Relaxed surfaces of AlNaHg2O4 (P2/c)

Miller indices refer to the conventional cell with roughly a = 5.0 Å, b = 5.0 Å, c = 10.7 Å, beta = 110.0°. A slab's termination, or an adsorbate's site, needn't be the most stable one. Unless it was free, the lattice is the bulk crystal's, which may come from another functional.

A (110) slab (6 Al, 12 Hg, 6 Na and 24 O atoms), relaxed in r2SCAN:
48
Lattice="7.096 0 0 -2.5988 10.3676 0 0 0 25.3626" pbc="T T F"
O -1.251 9.354 7.532
Hg 0.009 0.398 7.763
O 5.759 1.774 8.154
O 0.184 7.058 8.438
O 4.298 7.072 8.419
Al -1.296 8.007 8.65
Na 2.229 7.956 8.559
Hg 0.253 5.24 9.213
Hg 4.292 5.269 9.232
Al 5.83 2.447 9.772
Na 2.323 2.438 9.974
O 0.249 3.394 9.981
O 4.365 3.435 10.032
O -1.277 8.576 10.36
O 2.265 8.366 10.831
Hg 4.513 10.048 10.755
O 5.826 1.205 11.048
Hg 0.966 9.853 11.201
O 2.298 0.975 11.673
O 0.807 6.058 11.744
O 3.756 6.104 11.781
Al 2.269 7.051 12.012
Na -1.252 7.068 12.058
Hg 0.754 4.281 12.662
Hg 3.818 4.326 12.701
Na 5.823 1.54 13.304
Al 2.303 1.556 13.351
O 0.816 2.504 13.582
O 3.765 2.549 13.619
O 2.274 7.633 13.689
Hg 1.007 9.122 14.161
O -1.254 7.403 14.315
O 2.307 0.242 14.532
Hg 4.556 8.927 14.607
O 5.848 0.031 15.002
O 0.207 5.173 15.331
O 4.322 5.214 15.381
Na 2.249 6.169 15.389
Al -1.258 6.161 15.591
Hg 0.28 3.338 16.131
Hg 4.319 3.367 16.15
Al 5.868 0.6 16.713
Na 2.343 0.652 16.804
O 0.274 1.535 16.943
O 4.388 1.55 16.924
O -1.187 6.834 17.209
Hg 4.563 8.209 17.6
O 3.224 9.621 17.831

A (001) slab (4 Al, 8 Hg, 4 Na and 16 O atoms), relaxed in r2SCAN:
32
Lattice="4.9911 0 0 0 5.0439 0 0 0 34.9331" pbc="T T F"
Hg 1.645 1.001 8.463
O 3.217 2.129 8.909
O 0.062 4.92 8.875
Al 4.142 0.998 9.906
Na 1.633 3.529 9.942
O 3.065 0.004 10.933
O 0.218 2.015 10.916
Hg 3.954 4.02 12.417
Hg 1.121 1.129 12.476
O 4.909 3.101 13.93
O 1.992 0.148 13.999
Na 3.464 1.631 14.957
Al 0.937 4.142 14.958
O 1.975 3.09 15.935
O 4.9 0.144 15.965
Hg 1.073 2.129 17.454
Hg 3.919 4.302 17.479
O 0.091 1.244 18.968
O 3.016 3.342 18.998
Al 4.054 2.29 19.976
Na 1.527 4.801 19.976
O 2.999 1.24 20.934
O 0.082 3.33 21.003
Hg 3.87 0.259 22.457
Hg 1.037 2.412 22.516
O 1.926 1.384 24
O 4.773 4.416 24.017
Al 0.849 0.39 25.028
Na 3.358 2.903 24.991
O 1.774 4.302 26.024
O 4.929 1.512 26.058
Hg 3.347 0.387 26.47

A (011) slab (6 Al, 12 Hg, 6 Na and 24 O atoms), relaxed in r2SCAN:
48
Lattice="5.0439 0 0 1.3878 11.2154 0 0 0 27.7073" pbc="T T F"
O 3.3 3.226 7.701
Na 4.658 10.798 7.72
O 3.362 9.074 8.26
Hg 4.24 7.281 8.415
Hg 1.559 2.834 8.53
O 5.015 5.465 8.653
Al 4.044 4.06 9.097
O 6.353 10.835 9.129
Al 2.288 9.448 9.627
O 5.08 2.82 9.828
O 1.207 8.099 10.05
Hg 2.012 6.269 10.253
O 2.877 4.461 10.389
Hg 4.043 0.582 10.647
O 3.332 9.862 11.01
Na 1.591 2.958 11.564
Na 4.821 8.338 11.835
O 3.114 1.401 12.24
Hg 2.479 10.766 12.584
O 3.364 6.787 12.697
Hg 4.281 5.01 12.881
O 5.139 3.225 13.219
Al 4.127 1.825 13.638
O 1.231 8.499 13.608
O 0.157 0.495 14.099
Al 2.305 7.169 14.069
O 1.293 5.769 14.488
Hg 2.151 3.984 14.827
O 3.068 2.207 15.01
Hg 5.34 9.443 15.123
O 3.318 7.593 15.467
Na 1.611 0.656 15.872
Na 4.84 6.036 16.144
O 4.488 10.348 16.697
Hg 2.389 8.412 17.061
O 3.555 4.533 17.318
Hg 4.42 2.726 17.454
O 0.181 0.895 17.657
O 1.352 6.174 17.88
Al 5.531 10.761 18.081
Al 2.388 4.935 18.61
O 1.467 9.375 18.578
O 1.417 3.529 19.054
Hg 4.873 6.16 19.177
Hg 2.192 1.713 19.292
O 4.458 11.135 19.447
O 3.132 5.768 20.006
Na 3.161 9.411 19.987

A (10-2) slab (12 Al, 24 Hg, 12 Na and 48 O atoms), relaxed in r2SCAN with the first 36 atoms held:
96
Lattice="9.9823 0 0 0 11.9265 0 0 0 27.5628" pbc="T T F"
Na 3.452 3.505 11.658
Na 8.443 3.505 11.658
Na 1.539 9.468 11.658
Na 6.53 9.468 11.658
O 1.979 1.889 12.374
O 6.97 1.889 12.374
O 3.013 7.852 12.374
O 8.004 7.852 12.374
Hg 1.072 5.891 12.564
Hg 6.064 5.891 12.564
Hg 3.919 11.854 12.564
Hg 8.91 11.854 12.564
O 4.901 3.561 13.44
O 9.892 3.561 13.44
O 0.09 9.524 13.44
O 5.082 9.524 13.44
Al 0.931 2.145 13.781
Al 5.923 2.145 13.781
Al 4.06 8.108 13.781
Al 9.051 8.108 13.781
O 4.901 0.729 14.123
O 9.892 0.729 14.123
O 0.09 6.692 14.123
O 5.082 6.692 14.123
Hg 3.919 4.362 14.999
Hg 8.91 4.362 14.999
Hg 1.072 10.325 14.999
Hg 6.064 10.325 14.999
O 1.979 2.4 15.189
O 6.97 2.4 15.189
O 3.013 8.363 15.189
O 8.004 8.363 15.189
Na 3.452 0.785 15.905
Na 8.443 0.785 15.905
Na 1.539 6.748 15.905
Na 6.53 6.748 15.905
Na 1.331 1.485 7.819
Na 8.651 7.449 7.819
O 7.145 5.49 7.95
O 2.838 11.454 7.95
O 1.771 3.95 8.148
O 8.211 9.913 8.148
Hg 3.675 3.81 8.633
Hg 8.42 4.092 8.586
Hg 6.307 9.773 8.633
Hg 1.562 10.055 8.586
O 5.033 0.683 9.145
O 4.949 6.646 9.145
O 9.965 0.202 9.232
O 0.017 6.165 9.232
Al 6.103 5.373 9.386
Al 3.879 11.336 9.386
O 5.408 3.752 9.554
Al 0.964 4.689 9.567
O 4.574 9.715 9.554
Al 9.018 10.653 9.567
O 9.8 3.328 9.854
O 0.182 9.291 9.854
Hg 6.041 1.335 10.694
Hg 3.942 7.298 10.694
Hg 0.955 1.1 10.792
Hg 9.027 7.063 10.792
O 7.081 5.352 10.901
O 2.901 11.315 10.901
O 1.99 5.017 10.97
O 7.992 10.98 10.97
O 3.001 5.236 16.593
O 6.981 11.199 16.593
O 7.893 4.901 16.662
O 2.09 10.864 16.662
Hg 5.946 3.19 16.771
Hg 4.036 9.153 16.771
Hg 1.049 2.954 16.869
Hg 8.933 8.917 16.869
O 4.809 0.962 17.709
O 5.174 6.925 17.709
O 0.417 0.538 18.009
Al 4.027 5.563 17.996
O 9.565 6.501 18.009
Al 5.955 11.526 17.996
Al 8.87 4.88 18.176
Al 1.112 10.843 18.176
O 4.974 4.087 18.33
O 5.008 10.05 18.33
O 0.042 3.606 18.418
O 9.94 9.57 18.418
Hg 8.666 0.48 18.929
Hg 1.316 6.443 18.929
Hg 3.429 0.197 18.976
Hg 6.553 6.16 18.976
O 6.762 0.339 19.415
O 3.22 6.303 19.415
O 7.829 4.762 19.613
O 2.153 10.726 19.613
Na 6.322 2.804 19.744
Na 3.66 8.767 19.744

A (100) slab (12 Al, 24 Hg, 12 Na and 48 O atoms), relaxed in r2SCAN:
96
Lattice="9.9823 0 0 4.9911 10.6884 0 0 0 29.039" pbc="T T F"
Na 6.352 3.67 7.708
Na 8.568 8.969 7.66
O 9.995 2.035 8.38
O 5.062 7.3 8.353
O 5.029 2.126 8.475
O 9.891 7.466 8.477
Hg 1.037 0.401 8.721
Hg 3.925 5.752 8.807
Hg 8.924 5.76 8.789
Hg 6.049 0.451 8.859
O 8.045 3.983 9.037
O 6.942 9.325 9.042
O 11.888 9.386 9.223
O 3.018 4.038 9.278
Al 9.051 2.667 9.716
Al 5.937 8.007 9.709
Al 4.025 2.707 9.839
Al 10.918 8.039 9.819
O 7.956 1.42 10.382
O 11.975 6.757 10.425
O 3.005 1.41 10.49
O 7.008 6.775 10.45
Hg 13.866 10.325 10.712
Hg 11.074 4.971 10.752
Hg 6.078 5.027 10.86
Hg 8.895 10.34 10.875
O 4.893 8.609 11.021
O 5.126 3.272 11.136
O 10.038 3.271 11.069
O 9.858 8.596 11.148
Na 3.462 7.177 12.14
Na 1.495 1.832 12.162
Na 6.561 1.819 12.165
Na 8.439 7.157 12.194
O 5.099 0.366 13.184
O 10.049 0.352 13.173
O 4.896 5.707 13.186
O 9.896 5.709 13.192
Hg 3.914 3.977 13.496
Hg 8.92 3.982 13.487
Hg 6.042 9.321 13.477
Hg 11.067 9.324 13.498
O 3.012 2.219 13.874
O 8.009 2.232 13.875
O 6.952 7.577 13.884
O 11.972 7.566 13.872
Al 4.067 0.946 14.513
Al 9.043 0.945 14.518
Al 5.915 6.291 14.526
Al 10.922 6.293 14.521
O 6.971 5.019 15.165
O 11.955 5.006 15.164
O 8.022 10.35 15.155
O 12.984 10.36 15.166
Hg 6.068 3.26 15.543
Hg 13.889 8.602 15.541
Hg 11.044 3.256 15.552
Hg 8.932 8.605 15.562
O 10.069 1.529 15.847
O 5.086 1.531 15.853
O 4.884 6.872 15.855
O 9.916 6.886 15.866
Na 1.543 0.08 16.845
Na 6.521 0.06 16.899
Na 3.422 5.418 16.874
Na 8.488 5.405 16.877
O 4.856 3.966 17.903
O 5.115 9.33 17.891
O 9.927 3.967 17.97
O 10.08 9.317 18.018
Hg 3.904 2.211 18.179
Hg 6.079 7.586 18.164
Hg 8.891 2.266 18.287
Hg 11.09 7.601 18.327
O 6.977 5.828 18.549
O 2.975 0.463 18.589
O 7.99 0.481 18.614
O 12.008 5.817 18.656
Al 5.958 4.531 19.2
Al 14.038 9.887 19.22
Al 10.914 4.571 19.323
Al 9.036 9.919 19.33
O 6.964 3.2 19.761
O 13.067 8.54 19.816
O 1.937 3.255 20.002
O 8.032 8.601 19.997
Hg 1.058 1.478 20.25
Hg 6.057 1.485 20.232
Hg 3.934 6.787 20.18
Hg 8.945 6.836 20.318
O 4.954 5.112 20.564
O 5.082 10.46 20.562
O 9.97 5.203 20.659
O 9.911 10.626 20.686
Na 3.631 3.567 21.331
Na 6.405 8.957 21.379

A (010) slab (6 Al, 12 Hg, 6 Na and 24 O atoms), relaxed in r2SCAN:
48
Lattice="5.0439 0 0 1.3878 10.0436 0 0 0 31.7064" pbc="T T F"
Na 4.824 7.533 7.789
O 3.272 6.513 8.864
O 1.332 8.552 8.864
Hg 4.24 5.036 9.823
Hg 5.407 10.03 9.823
Al 2.302 7.533 9.958
O 3.13 1.442 10.808
O 5.13 3.58 10.808
O 1.216 6.528 10.937
O 3.388 8.538 10.937
Al 4.13 2.511 11.811
Hg 1.156 0.064 11.913
Hg 2.06 4.958 11.913
Na 4.824 7.533 12.436
O 5.217 1.56 12.844
O 3.042 3.462 12.844
O 3.34 6.548 13.866
O 1.264 8.518 13.866
Na 1.608 2.511 14.344
Hg 4.289 5.024 14.771
Hg 5.358 10.042 14.771
Al 2.302 7.533 14.912
O 3.084 1.499 15.769
O 5.175 3.522 15.769
O 1.256 6.521 15.937
O 3.347 8.544 15.937
Al 4.13 2.511 16.794
Hg 1.073 0.002 16.935
Hg 2.142 5.02 16.935
Na 4.824 7.533 17.362
O 5.168 1.526 17.84
O 3.092 3.496 17.84
O 3.389 6.582 18.862
O 1.214 8.484 18.862
Na 1.608 2.511 19.271
Hg 4.371 5.086 19.793
Hg 5.276 9.979 19.793
Al 2.302 7.533 19.895
O 3.044 1.506 20.769
O 5.216 3.516 20.769
O 1.302 6.464 20.899
O 3.302 8.601 20.899
Al 4.13 2.511 21.748
Hg 1.024 0.014 21.883
Hg 2.191 5.008 21.883
O 5.1 1.491 22.843
O 3.16 3.53 22.843
Na 1.608 2.511 23.917

A (11-5) slab (12 Al, 24 Hg, 12 Na and 48 O atoms), relaxed in r2SCAN:
96
Lattice="7.096 0 0 1.1358 18.1912 0 0 0 26.6163" pbc="T T F"
O 5.275 8.758 7.174
Hg 5.324 10.741 7.409
O 5.373 12.742 7.617
O 0.548 6.873 7.682
Na 3.044 8.004 7.651
O 4.67 6.301 8.008
Al 6.021 7.502 8.115
O 0.404 1.159 8.555
Hg 2.388 1.261 8.588
O 4.332 1.036 8.906
Hg 1.353 5.632 8.985
Na 5.014 16.83 8.987
Hg 4.903 4.764 9.187
O 1.02 10.636 9.22
Hg 4.711 13.152 9.469
O 7.154 16.654 9.506
O 3.999 10.854 9.581
Al 1.173 18 9.629
O 6.069 7.935 9.86
O 2.545 8.368 9.974
Hg 7.711 12.391 10.034
O 2.801 17.339 10.029
Al 2.519 10.163 10.09
Na 5.922 10.091 10.333
O 2.111 4.419 10.407
Al 4.787 1.673 10.465
Na 0.478 2.782 10.464
O 5.338 3.329 10.496
O 6.345 0.824 10.988
Hg 7.418 7.301 11.18
Hg 3.883 7.587 11.262
O 4.451 13.828 11.402
O 7.353 13.735 11.516
Hg 7.304 16.031 11.465
O 3.523 1.249 11.629
O 2.219 10.729 11.801
Hg 3.156 17.133 11.973
Al 1.966 4.78 12.152
Na 2.463 13.122 12.232
O 5.91 11.427 12.268
Al 5.822 13.2 12.318
Na 5.482 4.645 12.363
O 1.636 6.477 12.463
O 0.541 3.784 12.655
O 5.171 6.864 12.662
Hg 6.349 0.79 13.053
O 3.359 4.251 13.112
Hg 3.633 10.065 13.074
Hg 7.273 10.641 13.542
O 7.546 16.455 13.505
Hg 3.42 1.725 13.563
O 5.734 13.843 13.955
O 3.269 16.922 13.961
O 2.173 14.229 14.153
Al 5.084 7.506 14.298
O 4.995 9.279 14.348
Na 5.423 16.061 14.254
Na 1.346 7.584 14.385
Al 1.843 15.926 14.465
Hg 0.653 3.573 14.643
O 1.59 9.977 14.816
O 6.246 1.266 14.987
O 3.552 6.972 15.101
Hg 3.602 4.675 15.152
O 6.454 6.878 15.214
Hg 7.022 13.119 15.355
Hg 3.487 13.406 15.437
O 3.424 1.691 15.629
O 5.567 17.378 16.12
Al 4.982 0.842 16.151
O 1.698 16.288 16.209
Na 3.331 17.924 16.153
Na 4.983 10.615 16.283
Al 1.29 10.543 16.526
O 1.008 3.367 16.587
Hg 3.194 8.315 16.582
O 1.264 12.338 16.642
O 4.836 12.771 16.757
Al 2.636 2.706 16.987
O 6.906 9.853 17.036
O 3.752 4.052 17.111
Hg 6.194 7.554 17.147
O 2.789 10.07 17.396
Hg 6.002 15.942 17.43
Na 5.891 3.877 17.63
Hg 2.456 15.074 17.632
O 5.437 1.479 17.71
Hg 0.285 1.254 18.028
O 2.27 1.356 18.061
Al 4.884 13.204 18.501
O 6.235 14.405 18.608
O 3.261 13.833 18.934
O 5.532 7.965 18.999
Na 7.861 12.702 18.966
Hg 5.582 9.965 19.207
O 5.63 11.948 19.442

A (11-5) slab (18 Al, 36 Hg, 18 Na and 72 O atoms), relaxed in r2SCAN:
144
Lattice="7.096 0 0 1.1358 18.1912 0 0 0 32.4927" pbc="T T F"
O 5.075 8.884 7.44
Hg 5.078 10.869 7.563
O 5.069 12.873 7.677
O 7.493 7.068 7.913
Na 2.859 8.108 7.882
O 4.525 6.409 8.176
O 0.612 1.228 8.356
Hg 2.607 1.298 8.372
Al 5.849 7.63 8.357
Na 5.249 16.86 8.543
O 4.57 1.085 8.616
Hg 4.839 4.798 9.224
Hg 1.173 5.801 9.21
O 7.294 16.735 9.335
O 0.812 10.582 9.43
Al 1.391 18.024 9.383
O 3.001 17.239 9.522
Hg 4.522 13.278 9.562
O 3.746 10.968 9.761
Na 0.514 2.827 10.089
O 5.866 7.98 10.126
Hg 7.575 12.401 10.124
Al 4.969 1.597 10.245
O 2.407 8.394 10.238
Al 2.327 10.185 10.315
O 5.37 3.299 10.418
Na 5.674 10.161 10.474
O 1.859 4.516 10.598
O 6.587 0.87 10.801
O 3.66 1.054 11.273
Hg 7.541 16.158 11.297
Hg 3.52 16.86 11.411
Hg 7.198 7.343 11.47
O 7.253 13.847 11.503
O 4.329 13.939 11.495
Hg 3.692 7.578 11.556
O 2.012 10.771 12.029
Na 2.359 13.172 12.333
Na 5.194 4.577 12.384
Al 1.667 4.768 12.352
O 5.747 11.558 12.354
Al 5.745 13.338 12.36
O 1.438 6.486 12.71
Hg 6.638 1.004 12.903
O 7.319 3.897 12.981
O 4.96 6.828 12.963
O 3.111 4.108 13.134
Hg 3.576 1.386 13.225
Hg 3.377 10.086 13.324
O 7.976 16.596 13.287
O 3.816 16.728 13.368
Hg 6.955 10.602 13.651
O 5.838 14.003 13.986
Na 5.869 16.236 14.145
Al 2.349 16.124 14.165
O 2.333 14.353 14.284
O 4.769 9.304 14.543
Al 4.816 7.523 14.586
Na 1.225 7.503 14.687
O 6.505 1.389 14.884
Hg 7.181 4.107 14.992
O 1.069 9.722 14.995
Hg 3.106 4.313 15.138
O 3.589 1.567 15.209
Hg 7.199 13.166 15.225
O 3.323 6.939 15.352
O 6.243 7.024 15.516
Hg 3.683 13.477 15.489
O 2.407 16.89 15.763
Al 5.092 0.931 15.91
Na 1.475 0.971 15.942
O 6.06 17.367 16.064
O 1.41 12.213 16.429
Na 4.858 10.418 16.551
Al 1.241 10.458 16.583
O 5.063 12.69 16.73
O 7.186 4.365 16.976
Hg 3.786 16.103 17.003
O 3.01 4.45 17.14
O 2.745 9.822 17.284
Hg 7.366 16.414 17.268
Hg 3.227 7.076 17.354
O 5.264 1.667 17.497
Hg 6.248 7.282 17.501
O 6.925 10.001 17.608
Na 5.108 3.886 17.806
O 1.565 2.085 17.95
Al 1.518 3.866 17.907
O 5.136 15.227 18.209
Na 1.6 13.344 18.347
Al 5.12 13.456 18.328
O 1.631 15.577 18.506
Hg 6.475 0.787 18.842
O 3.653 12.852 19.124
Hg 2.956 1.303 19.168
O 6.589 12.984 19.206
Hg 2.757 10.003 19.268
O 3.222 7.281 19.359
O 1.374 4.561 19.53
O 6.11 7.492 19.512
Hg 6.791 10.385 19.59
O 4.896 4.903 19.783
Al 4.666 6.621 20.141
Na 1.14 6.812 20.108
Al 1.725 16.242 20.133
O 1.723 18.022 20.139
Na 5.11 16.408 20.16
O 4.321 0.618 20.464
Hg 2.641 3.811 20.936
Hg 6.232 4.046 21.023
O 3.14 15.641 20.997
O 7.312 15.733 20.99
Hg 3.949 12.72 21.082
O 2.673 10.335 21.22
Hg 7.024 13.423 21.195
O 6.842 10.519 21.692
O 4.474 6.873 21.895
Na 0.66 1.228 22.019
O 0.964 8.09 22.074
Al 4.006 1.204 22.178
Al 1.364 9.792 22.248
O 3.926 2.995 22.255
O 0.468 3.409 22.367
Na 5.82 8.562 22.404
Hg 6.99 17.179 22.368
O 2.588 0.421 22.732
Hg 2.947 16.302 22.93
O 4.468 12.341 22.971
O 5.521 0.807 23.063
Al 6.078 11.556 23.11
O 7.271 12.845 23.158
Hg 5.161 5.588 23.283
Hg 1.494 6.591 23.268
O 1.763 10.304 23.876
Na 2.221 12.72 23.95
Al 0.484 3.759 24.136
Hg 3.727 10.091 24.121
O 5.721 10.161 24.137
O 1.809 4.98 24.317
Na 3.475 3.281 24.611
O 5.936 4.321 24.58
O 2.4 16.708 24.816
Hg 1.255 0.52 24.93
O 1.259 2.505 25.052
